Relaxed surfaces of WGe2 (I4/mmm)

Miller indices refer to the conventional cell with roughly a = 3.3 Å, c = 8.2 Å. A slab's termination, or an adsorbate's site, needn't be the most stable one. Unless it was free, the lattice is the bulk crystal's, which may come from another functional.

A (001) slab (4 Ge and 2 W atoms), relaxed in RPBE:
6
Lattice="3.3616 0 0 0 3.3616 0 0 0 21.6121" pbc="T T F"
Ge 0 0 7.324
W 1.681 1.681 8.798
Ge 0 0 10.058
Ge 1.681 1.681 11.554
W 0 0 12.814
Ge 1.681 1.681 14.288

A (001) slab with O added as an adsorbate (16 Ge, 1 O and 8 W atoms), relaxed in RPBE with the first 12 atoms held:
25
Lattice="6.7231 0 0 0 6.7231 0 0 0 21.6121" pbc="T T F"
Ge 0 0 6.074
Ge 3.362 0 6.074
Ge 0 3.362 6.074
Ge 3.362 3.362 6.074
W 1.681 1.681 7.548
W 5.042 1.681 7.548
W 1.681 5.042 7.548
W 5.042 5.042 7.548
Ge 0 0 8.808
Ge 3.362 0 8.808
Ge 0 3.362 8.808
Ge 3.362 3.362 8.808
Ge 1.686 1.69 10.312
Ge 5.045 1.677 10.332
Ge 1.686 5.033 10.312
Ge 5.045 5.047 10.332
W 0.058 0 11.541
W 3.315 3.362 11.46
W 3.394 0 11.745
W 6.663 3.362 11.771
Ge 5.157 1.536 13.113
Ge 1.709 1.712 13.063
Ge 1.709 5.011 13.063
Ge 5.157 5.188 13.113
O 6.386 0 13.69

A (001) slab with O added as an adsorbate (16 Ge, 1 O and 8 W atoms), relaxed in RPBE with the first 12 atoms held:
25
Lattice="6.7231 0 0 0 6.7231 0 0 0 21.6121" pbc="T T F"
Ge 0 0 6.074
Ge 3.362 0 6.074
Ge 0 3.362 6.074
Ge 3.362 3.362 6.074
W 1.681 1.681 7.548
W 5.042 1.681 7.548
W 1.681 5.042 7.548
W 5.042 5.042 7.548
Ge 0 0 8.808
Ge 3.362 0 8.808
Ge 0 3.362 8.808
Ge 3.362 3.362 8.808
Ge 1.657 1.657 10.373
Ge 5.066 1.657 10.373
Ge 1.657 5.066 10.373
Ge 5.066 5.066 10.373
W 3.362 3.362 11.399
W 3.362 0 11.627
W 0 3.362 11.627
W 0 0 11.917
Ge 1.942 1.942 13.251
Ge 4.781 1.942 13.251
Ge 1.942 4.781 13.251
Ge 4.781 4.781 13.251
O 0 0 13.67

A (001) slab with CO added as an adsorbate (1 C, 16 Ge, 1 O and 8 W atoms), relaxed in RPBE with the first 12 atoms held:
26
Lattice="6.7231 0 0 0 6.7231 0 0 0 21.6121" pbc="T T F"
Ge 0 0 6.074
Ge 3.362 0 6.074
Ge 0 3.362 6.074
Ge 3.362 3.362 6.074
W 1.681 1.681 7.548
W 5.042 1.681 7.548
W 1.681 5.042 7.548
W 5.042 5.042 7.548
Ge 0 0 8.808
Ge 3.362 0 8.808
Ge 0 3.362 8.808
Ge 3.362 3.362 8.808
Ge 1.659 1.659 10.316
Ge 5.064 1.659 10.316
Ge 1.659 5.064 10.316
Ge 5.065 5.065 10.316
W 3.362 3.362 11.449
W 3.362 0 11.614
W 0 3.362 11.614
W 0 0 11.807
Ge 1.795 1.795 13.052
Ge 4.929 1.794 13.053
Ge 1.794 4.929 13.052
Ge 4.929 4.929 13.052
C 0 0 13.82
O 0 0 15
